Relaxed structures: Fm-3m Pd(111) on P-3m1 Ba5Ta4O15(0001)

4 cells of Pd(111) on 1 of Ba5Ta4O15(0001), with [01-1] along [11-20]; the film is strained by +4.9% and +4.9% in the plane and −4.2% along its normal. The learned potential PET-MAD placed the film on the substrate, for up to three pairs of terminations. DFT then relaxed up to 6 Å on each side of the interface, with the rest of the substrate held and the rest of the film rigid, and the same atoms of each slab alone.

The interface (Ba10O30Pd24Ta8), relaxed in r2SCAN+rVV10:
72
Lattice="5.779 0 0 -2.8895 5.0047 0 0 0 48" pbc="T T F"
Ba 0.001 3.341 6.76
O 1.406 0.821 7.072
O 4.361 0.809 7.076
O 2.891 3.374 7.079
Ta 5.777 0.002 7.922
Ba 2.888 1.669 9.089
O -0.001 1.703 9.393
O -1.414 4.154 9.39
O 1.416 4.152 9.392
Ta 0 3.337 10.436
Ba 0 0 11.661
O 2.889 0 11.661
O -1.445 2.502 11.661
O 1.445 2.502 11.661
Ta 2.889 1.668 12.884
O 1.459 0.842 13.913
O 4.32 0.842 13.913
O 2.889 3.32 13.913
Ba 0 3.337 14.158
Ta 0 0 15.362
O 0 1.644 16.218
O -1.466 4.183 16.218
O 1.466 4.183 16.218
Ba 2.889 1.668 16.747
Ba 0 3.337 18.356
O 1.424 0.822 18.886
O 4.355 0.822 18.886
O 2.89 3.361 18.886
Ta 0 0 19.742
Ba 2.889 1.668 20.945
O 0 1.685 21.191
O -1.431 4.162 21.191
O 1.431 4.162 21.191
Ta 0 3.337 22.219
Ba 0 0 23.443
O 2.889 0 23.443
O -1.445 2.502 23.443
O 1.445 2.502 23.443
Ta 2.89 1.668 24.652
O 1.467 0.846 25.703
O 4.314 0.846 25.7
O 2.89 3.311 25.703
Ba 0 3.337 26.007
Ta 0 0 27.176
O -0.003 1.631 28.039
O -1.479 4.19 28.047
O 1.475 4.192 28.039
Ba 2.891 1.668 28.207
Pd -0.01 1.682 30.475
Pd -1.449 4.173 30.468
Pd 1.427 4.172 30.476
Pd 2.873 1.677 30.851
Pd -2.888 5.003 32.657
Pd -1.378 2.543 32.758
Pd 1.372 2.544 32.77
Pd -0.002 4.926 32.758
Pd 1.432 0.831 34.837
Pd 4.338 0.831 34.836
Pd 2.885 3.348 34.837
Pd -0.009 3.341 34.896
Pd -0.006 1.671 36.973
Pd 2.884 1.671 36.973
Pd -1.45 4.173 36.973
Pd 1.439 4.173 36.973
Pd 2.885 0.002 39.096
Pd 5.775 0.002 39.096
Pd 1.44 2.505 39.096
Pd 4.33 2.505 39.096
Pd 1.44 0.839 41.242
Pd 4.329 0.839 41.242
Pd -0.005 3.342 41.242
Pd 2.885 3.342 41.242

The strained slab of Fm-3m Pd(111) alone (Pd24), relaxed in r2SCAN+rVV10:
24
Lattice="5.779 0 0 -2.8895 5.0047 0 0 0 24" pbc="T T F"
Pd 0 1.672 6.669
Pd 2.89 1.667 6.667
Pd -1.446 4.172 6.67
Pd 1.445 4.172 6.669
Pd 2.885 0.004 8.815
Pd 5.775 0.004 8.816
Pd 1.442 2.506 8.816
Pd 4.33 2.507 8.816
Pd 1.439 0.838 10.937
Pd 4.328 0.837 10.936
Pd -0.006 3.341 10.937
Pd 2.884 3.339 10.938
Pd -0.006 1.67 13.064
Pd 2.883 1.67 13.064
Pd -1.451 4.173 13.064
Pd 1.439 4.173 13.064
Pd 2.885 0.002 15.187
Pd 5.774 0.002 15.187
Pd 1.44 2.504 15.187
Pd 4.329 2.504 15.187
Pd 1.439 0.839 17.333
Pd 4.329 0.839 17.333
Pd -0.005 3.341 17.333
Pd 2.884 3.341 17.333
